Relaxed structures from a DFT study of these cases:
- the reaction O-H* + HfCp(NMe2)3 → O-Hf(C5H5)(NMe2)2* + HNMe2 (HfCp(NMe2)3 = (cyclopentadienyl)tris(dimethylamido)hafnium) at a full inhibitor layer of ethanol (bound by EtOH + OH* → C2H5O* + H2O; 5.9 per nm²), less one molecule per cell, on amorphous HfO2 with 6.7 OH per nm²
- (cyclopentadienyl)tris(dimethylamido)hafnium adsorbed on a full inhibitor layer of ethanol (bound by EtOH + OH* → C2H5O* + H2O; 5.9 per nm²), less one molecule per cell, on amorphous HfO2 with 6.7 OH per nm²
- the reaction [C2H5O]* + HfCp(NMe2)3 → NMe2* + [C2H5O]Hf(C5H5)(NMe2)2 (HfCp(NMe2)3 = (cyclopentadienyl)tris(dimethylamido)hafnium) at a full inhibitor layer of ethanol (bound by EtOH + OH* → C2H5O* + H2O; 5.9 per nm²), less one molecule per cell, on amorphous HfO2 with 6.7 OH per nm²
- the reaction [C2H5O]* + HfCp(NMe2)3 → NMe2* + [C2H5O]Hf(C5H5)(NMe2)2 (HfCp(NMe2)3 = (cyclopentadienyl)tris(dimethylamido)hafnium) at a full inhibitor layer of ethanol (bound by EtOH + OH* → C2H5O* + H2O; 5.9 per nm²) on amorphous HfO2 with 6.7 OH per nm²
- the reaction O-H* + HfCp(NMe2)3 → O-Hf(C5H5)(NMe2)2* + HNMe2 (HfCp(NMe2)3 = (cyclopentadienyl)tris(dimethylamido)hafnium) at a full inhibitor layer of ethanol (bound by EtOH + OH* → C2H5O* + H2O; 5.9 per nm²) on amorphous HfO2 with 6.7 OH per nm²
- (cyclopentadienyl)tris(dimethylamido)hafnium adsorbed on a full inhibitor layer of ethanol (bound by EtOH + OH* → C2H5O* + H2O; 5.9 per nm²) on amorphous HfO2 with 6.7 OH per nm²

They can include metastable forms and reference structures, such as a clean host or a free molecule. Learned potentials proposed many of the starting structures, and made any amorphous part.

A slab (C12H38Hf28O63), relaxed in r2SCAN+rVV10 with the first 49 atoms held:
141
Lattice="11.0452 0 0 -0.3012 10.8186 0 0 0 30" pbc="T T F"
H 3.936 6.808 6
O 4.147 7.473 6.655
H 0.503 1.544 7.021
H 2.618 3.776 7.005
O 1.034 0.885 7.479
O 1.971 3.436 7.627
H 6.892 8.544 7.691
O 1.544 9.102 7.87
O 9.528 8.735 8.066
Hf 3.057 7.979 8.209
H 4.377 10.627 8.22
O 2.018 6.307 8.3
O 4.565 9.685 8.312
O 6.901 8.257 8.61
Hf -0.088 9.996 8.559
O 10.165 4.413 8.75
Hf 2.333 1.742 8.914
O 4.261 1.958 8.916
Hf 1.026 4.792 8.981
H 6.879 6.044 8.958
O 9.872 0.572 9.287
O 6.962 5.309 9.578
O 7.571 2.533 9.751
Hf 8.725 8.243 9.782
O 1.72 0.124 9.932
Hf 5.617 9.168 10.042
O 1.548 3.061 10.13
Hf 8.717 4.309 10.109
O 3.958 7.954 10.117
Hf 5.618 2.347 10.356
O 9.403 6.454 10.389
O 10.53 9.066 10.431
O 5.564 0.263 10.567
Hf 8.797 1.012 10.78
O 7.66 9.826 10.836
O 0.983 5.385 10.872
O 5.046 4.194 10.951
O 6.887 7.56 10.973
O 9.74 2.813 11.216
Hf 6.206 5.764 11.69
O 1.466 8.172 11.661
Hf 0.733 10.249 11.7
Hf -0.152 6.857 11.828
Hf 0.517 3.438 11.92
O 7.726 4.499 11.956
O 4.279 2.079 12.061
O 6.846 1.814 12.203
Hf 3.387 7.977 12.179
O 5.192 9.052 12.168
O 9.973 0.181 12.26
O 1.001 1.497 12.359
O 4.175 6.121 12.353
Hf 5.16 0.297 12.631
O 10.283 5.039 12.591
O 2.784 10.193 12.552
Hf 4.038 3.956 12.822
O 9.404 8.105 12.806
Hf 7.38 8.68 12.752
O 2.067 4.012 13.156
O 6.754 6.88 13.469
O 6.717 10.461 13.47
Hf 7.476 3.152 13.588
O 5.799 4.311 13.628
O 0.445 9.913 13.732
O 0.394 6.878 13.903
Hf 10.785 1.072 13.996
O -0.056 3.165 14.226
O 3.02 8.113 14.237
O 8.86 1.752 14.285
O 4.479 0.029 14.535
Hf 10.246 5.158 14.572
O 8.296 4.712 14.836
Hf 10.158 8.61 14.751
Hf 2.248 10.091 14.755
O 3.854 2.774 14.852
O 7.913 8.749 14.877
O 6.537 1.877 15.013
H 5.697 4.992 14.979
Hf 7.889 0.151 15.131
O 1.544 1.229 15.095
Hf 1.872 3.351 15.127
O 3.222 5.192 15.157
Hf 1.938 6.794 15.345
Hf 7.475 6.66 15.395
O 9.608 10.526 15.39
O 9.506 6.843 15.614
O 0.765 5.063 15.81
Hf 4.842 1.444 15.936
O 5.813 5.448 15.886
O 1 8.623 15.86
O 6.493 -0.001 16.695
O 3.077 10.801 16.699
Hf 4.189 4.872 16.988
H 5.975 9.943 17.038
H 7.838 3.275 17.063
O 2.518 3.5 17.177
O 2.982 6.668 17.178
O 7.099 7.363 17.228
O 5.163 2.937 17.404
H 8.504 8.858 17.524
H 10.782 3.837 17.63
H 2.979 8.662 17.616
H 1.929 1.041 17.702
H 0.247 2.136 17.668
C 2.552 0.159 17.85
H 1.574 10.12 17.93
C 7.454 3.547 18.049
H 7.257 4.621 18.053
C 3.046 7.714 18.15
C 7.899 8.126 18.09
C 0.305 3.096 18.19
H 9.503 6.7 18.263
H 6.441 1.695 18.438
C 6.204 2.762 18.383
C 1.743 3.544 18.382
H 0.96 7.635 18.647
H 4.024 7.678 18.629
H 8.225 3.335 18.795
H 1.749 4.57 18.769
O 4.74 5.312 18.805
H 7.252 8.715 18.761
C 8.825 7.25 18.919
H 4.022 1.202 19.04
C 3.398 0.306 19.099
H 2.246 2.909 19.12
H 10.879 2.968 19.167
C 1.925 7.588 19.155
H 3.751 10.26 19.234
H 5.801 3.07 19.349
H 8.244 6.53 19.5
H 5.781 6.849 19.65
H 9.421 7.854 19.609
H 1.991 6.641 19.696
C 5.121 6.023 19.948
H 1.971 8.401 19.885
H 2.764 0.401 19.984
H 4.236 6.466 20.424
H 6.76 4.745 20.553
C 5.834 5.149 20.965
H 5.198 4.317 21.276
H 6.082 5.741 21.849

A slab (C23H61Hf29N3O63), relaxed in r2SCAN+rVV10 with the first 49 atoms held:
179
Lattice="11.0452 0 0 -0.3012 10.8186 0 0 0 32.5" pbc="T T F"
H 3.936 6.808 6
O 4.147 7.473 6.655
H 0.503 1.544 7.021
H 2.618 3.776 7.005
O 1.034 0.885 7.479
O 1.971 3.436 7.627
H 6.892 8.544 7.691
O 1.544 9.102 7.869
O 9.528 8.735 8.066
Hf 3.057 7.979 8.209
H 4.377 10.627 8.22
O 2.018 6.307 8.3
O 4.565 9.685 8.312
O 6.901 8.257 8.61
Hf -0.088 9.996 8.559
O 10.165 4.413 8.75
Hf 2.333 1.742 8.914
O 4.261 1.958 8.916
Hf 1.026 4.792 8.981
H 6.879 6.044 8.958
O 9.872 0.572 9.287
O 6.962 5.309 9.578
O 7.571 2.533 9.751
Hf 8.725 8.243 9.782
O 1.72 0.124 9.932
Hf 5.617 9.168 10.042
O 1.548 3.061 10.13
Hf 8.717 4.309 10.109
O 3.958 7.954 10.117
Hf 5.618 2.347 10.356
O 9.403 6.454 10.389
O 10.53 9.066 10.431
O 5.564 0.263 10.567
Hf 8.797 1.012 10.78
O 7.66 9.826 10.836
O 0.983 5.385 10.872
O 5.046 4.194 10.951
O 6.887 7.56 10.973
O 9.74 2.813 11.216
Hf 6.206 5.764 11.69
O 1.466 8.172 11.661
Hf 0.733 10.249 11.7
Hf -0.152 6.857 11.828
Hf 0.517 3.438 11.92
O 7.726 4.499 11.956
O 4.279 2.079 12.061
O 6.846 1.814 12.203
Hf 3.387 7.977 12.179
O 5.192 9.052 12.168
O 9.962 0.189 12.246
O 1.002 1.5 12.355
O 4.186 6.129 12.371
O 2.775 10.17 12.537
Hf 5.203 0.308 12.642
O 10.252 5.04 12.552
Hf 4.038 3.946 12.83
O 9.38 8.128 12.807
Hf 7.353 8.677 12.788
O 2.053 4.075 13.155
O 6.794 6.854 13.518
Hf 7.423 3.14 13.635
O 6.709 10.439 13.587
O 5.776 4.327 13.672
O 0.44 9.911 13.705
O 0.412 6.855 13.853
Hf 10.719 1.075 13.962
O 10.951 3.159 14.158
O 3.039 8.116 14.247
O 8.806 1.741 14.388
O 4.384 0.117 14.49
Hf 10.222 5.136 14.517
Hf 10.165 8.616 14.707
Hf 2.228 10.093 14.717
O 3.776 2.775 14.759
O 8.258 4.738 14.868
O 7.856 8.684 14.981
O 1.479 1.227 15.088
O 6.472 1.908 15.062
Hf 1.83 3.321 15.081
O 3.225 5.199 15.234
H 5.526 5.284 15.179
Hf 7.867 0.097 15.317
Hf 1.912 6.789 15.292
O 9.6 10.494 15.276
Hf 7.523 6.659 15.455
O 9.544 6.83 15.504
O 0.737 5.048 15.752
O 0.977 8.601 15.805
Hf 4.753 1.478 15.922
O 5.715 5.691 16.074
O 5.849 10.771 16.534
O 2.989 10.783 16.727
H 5.592 9.929 16.909
H 9.539 8.519 17.043
Hf 4.001 4.925 17.097
O 2.402 3.468 17.163
H 7.512 4.201 17.215
O 2.779 6.664 17.23
H 0.181 2.098 17.311
H 7.83 1.211 17.442
O 5.073 3.073 17.369
H 10.556 3.736 17.366
H 9.436 5.77 17.361
H 9.597 1.048 17.519
H 10.382 10.019 17.542
H 1.2 10.168 17.481
H 1.789 1.075 17.591
H 5.15 8.34 17.64
C 2.258 0.101 17.716
O 7.798 7.038 17.658
C 9.527 9.37 17.728
N 8.244 10.039 17.706
H 0.284 7.421 17.835
C 8.66 0.662 17.925
C 0.102 3.005 17.915
H 2.526 8.542 17.944
C 8.607 5.898 18.064
C 7.8 4.623 18.179
H 4.653 1.264 18.275
C 1.478 3.533 18.259
C 2.381 7.525 18.298
C 4.798 2.326 18.551
H 1.405 4.568 18.596
H 8.381 3.867 18.715
H 6.889 4.81 18.745
C 0.944 7.314 18.695
C 5.337 8.57 18.683
H 9.787 8.879 18.711
H 10.613 2.744 18.831
H 5.532 10.778 18.784
H 8.592 0.973 18.973
H 3.838 2.631 18.964
H 9.06 6.135 19.025
H 1.897 2.947 19.086
O 3.999 5.035 19.074
H 0.777 6.333 19.139
H 3.048 7.354 19.138
H 6.829 2.037 19.236
C 2.361 10.735 19.175
C 5.499 9.833 19.287
H 3.015 9.88 19.325
H 0.67 8.062 19.442
Hf 7.698 8.672 19.432
H 10.532 0.109 19.483
H 5.418 6.533 19.514
H 3.149 0.786 19.612
C 5.871 2.388 19.611
C 5.475 7.591 19.688
H 1.45 10.562 19.752
H 5.996 3.403 19.978
C 10.186 0.063 20.512
H 5.576 1.755 20.452
C 3.888 4.825 20.454
H 3.72 3.756 20.648
H 1.809 5.374 20.749
C 5.709 9.636 20.666
N 8.699 10.071 20.681
H 10.03 1.104 20.848
H 6.906 5.832 20.798
N 8.484 7.24 20.784
H 4.848 5.069 20.933
C 5.689 8.249 20.917
H 8.509 5.122 20.956
H 10.454 6.503 21.076
H 2.953 6.688 21.075
H 10.721 10.493 21.122
C 2.793 5.612 21.152
C 7.892 5.996 21.227
H 10.28 8.268 21.169
C 9.791 7.323 21.402
H 5.896 10.414 21.387
H 5.856 7.771 21.87
C 8.399 10.085 22.105
H 2.793 5.347 22.213
H 7.795 5.973 22.326
H 8.336 0.253 22.437
H 7.661 9.334 22.376
H 9.716 7.238 22.499
H 9.3 9.869 22.7

A slab (C12H39Hf28NO62), relaxed in r2SCAN+rVV10 with the first 49 atoms held:
142
Lattice="11.0452 0 0 -0.3012 10.8186 0 0 0 32.5" pbc="T T F"
H 3.936 6.808 6
O 4.147 7.473 6.655
H 0.503 1.544 7.021
H 2.618 3.776 7.005
O 1.034 0.885 7.479
O 1.971 3.436 7.627
H 6.892 8.544 7.691
O 1.544 9.102 7.869
O 9.528 8.735 8.066
Hf 3.057 7.979 8.209
H 4.377 10.627 8.22
O 2.018 6.307 8.3
O 4.565 9.685 8.312
O 6.901 8.257 8.61
Hf -0.088 9.996 8.559
O 10.165 4.413 8.75
Hf 2.333 1.742 8.914
O 4.261 1.958 8.916
Hf 1.026 4.792 8.981
H 6.879 6.044 8.958
O 9.872 0.572 9.287
O 6.962 5.309 9.578
O 7.571 2.533 9.751
Hf 8.725 8.243 9.782
O 1.72 0.124 9.932
Hf 5.617 9.168 10.042
O 1.548 3.061 10.13
Hf 8.717 4.309 10.109
O 3.958 7.954 10.117
Hf 5.618 2.347 10.356
O 9.403 6.454 10.389
O 10.53 9.066 10.431
O 5.564 0.263 10.567
Hf 8.797 1.012 10.78
O 7.66 9.826 10.836
O 0.983 5.385 10.872
O 5.046 4.194 10.951
O 6.887 7.56 10.973
O 9.74 2.813 11.216
Hf 6.206 5.764 11.69
O 1.466 8.172 11.661
Hf 0.733 10.249 11.7
Hf -0.152 6.857 11.828
Hf 0.517 3.438 11.92
O 7.726 4.499 11.956
O 4.279 2.079 12.061
O 6.846 1.814 12.203
Hf 3.387 7.977 12.179
O 5.192 9.052 12.168
O 9.94 0.2 12.271
O 0.992 1.496 12.365
O 4.186 6.12 12.366
O 2.783 10.186 12.528
O 10.284 5.045 12.59
Hf 5.19 0.308 12.673
Hf 3.989 3.918 12.835
O 9.386 8.1 12.842
Hf 7.378 8.723 12.76
O 2.053 4.067 13.162
O 6.774 6.865 13.42
Hf 7.546 3.051 13.615
O 6.707 10.436 13.578
O 5.824 4.408 13.669
O 0.448 9.896 13.719
O 0.411 6.864 13.906
Hf 10.75 1.051 14.01
O -0.066 3.156 14.202
O 3.028 8.136 14.233
O 4.415 0.078 14.524
O 8.845 1.726 14.47
H 5.611 4.892 14.489
Hf 10.302 5.145 14.57
O 3.827 2.804 14.721
Hf 2.242 10.086 14.749
O 6.41 1.947 14.817
O 8.304 4.707 14.772
Hf 10.183 8.572 14.773
O 7.848 8.658 14.98
O 1.493 1.234 15.117
Hf 1.914 3.287 15.137
O 3.401 5.307 15.154
Hf 7.494 6.58 15.232
Hf 7.833 0.08 15.349
Hf 1.993 6.786 15.342
O 9.623 10.448 15.319
O 9.516 6.79 15.66
O 0.855 5.045 15.762
O 1.001 8.602 15.861
Hf 4.888 1.414 15.986
O 5.983 5.925 16.276
O 3.29 0.009 16.678
O 6.328 0.223 16.664
Hf 4.319 5.036 16.986
O 2.64 3.523 17.131
H 7.954 3.604 17.204
O 2.913 6.679 17.234
O 5.297 3.105 17.281
H 10.399 0.521 17.646
H 0.209 2.558 17.575
H 9.831 8.92 17.558
H 1.831 1.038 17.702
N 8.285 10.325 17.681
C 2.48 0.166 17.831
H 8.979 1.568 17.805
H 8.208 8.232 17.794
H -0.026 4.287 17.872
H 1.518 10.114 17.925
H 2.852 8.587 17.953
C 9.422 0.62 18.12
C 8.872 9.051 18.069
H 7.344 10.416 18.056
C 7.483 3.793 18.173
H 7.231 4.852 18.226
H 0.58 7.547 18.208
C 6.247 2.934 18.346
C 0.447 3.383 18.253
C 2.726 7.572 18.331
H 6.53 1.877 18.374
C 1.95 3.553 18.383
H 2.168 4.501 18.884
O 4.658 5.332 18.891
H 3.973 1.216 18.992
H 2.364 2.763 19.017
H 8.203 3.566 18.965
C 1.359 7.399 18.958
C 3.346 0.32 19.067
H 3.514 7.38 19.061
H 9.069 8.995 19.148
H 9.556 0.648 19.21
H 0.016 3.138 19.227
H 3.707 10.279 19.184
H 5.747 3.176 19.289
H 1.244 6.403 19.389
H 1.214 8.135 19.754
H 2.732 0.418 19.966
C 5.024 5.639 20.196
H 5.144 6.727 20.313
H 6.007 5.195 20.416
H 3.032 5.604 21.033
H 3.874 4.049 21.087
C 4.001 5.128 21.197
H 4.32 5.339 22.221

A molecule (C11H22HfN2O), relaxed in r2SCAN+rVV10:
37
C11H22HfN2O
C 0.826 3.303 -1.9
C 0.327 1.971 -2.431
O 0.412 0.975 -1.456
H 1.862 3.215 -1.57
H 0.221 3.626 -1.051
H 0.772 4.073 -2.673
H -0.713 2.072 -2.775
H 0.923 1.67 -3.301
Hf -0.216 -0.114 0.016
C -2.461 1.052 -0.178
C -2.756 -0.302 0.08
C -2.274 -0.617 1.377
C -1.69 0.549 1.922
C -1.791 1.577 0.955
H -2.677 1.588 -1.09
H -3.245 -0.984 -0.599
H -2.34 -1.577 1.866
H -1.224 0.633 2.892
H -1.42 2.586 1.061
C -1.071 -3.202 -0.575
N -0.198 -2.055 -0.59
C 1.036 -2.357 -1.301
H -1.993 -2.987 -0.037
H -1.34 -3.522 -1.594
H -0.591 -4.064 -0.088
H 0.844 -2.65 -2.344
H 1.704 -1.49 -1.32
H 1.585 -3.179 -0.818
C 1.964 1.186 1.667
N 1.376 -0.081 1.295
C 1.84 -1.156 2.14
H 3.061 1.164 1.577
H 1.604 1.989 1.017
H 1.73 1.466 2.708
H 1.398 -2.104 1.827
H 1.581 -0.995 3.199
H 2.935 -1.26 2.092
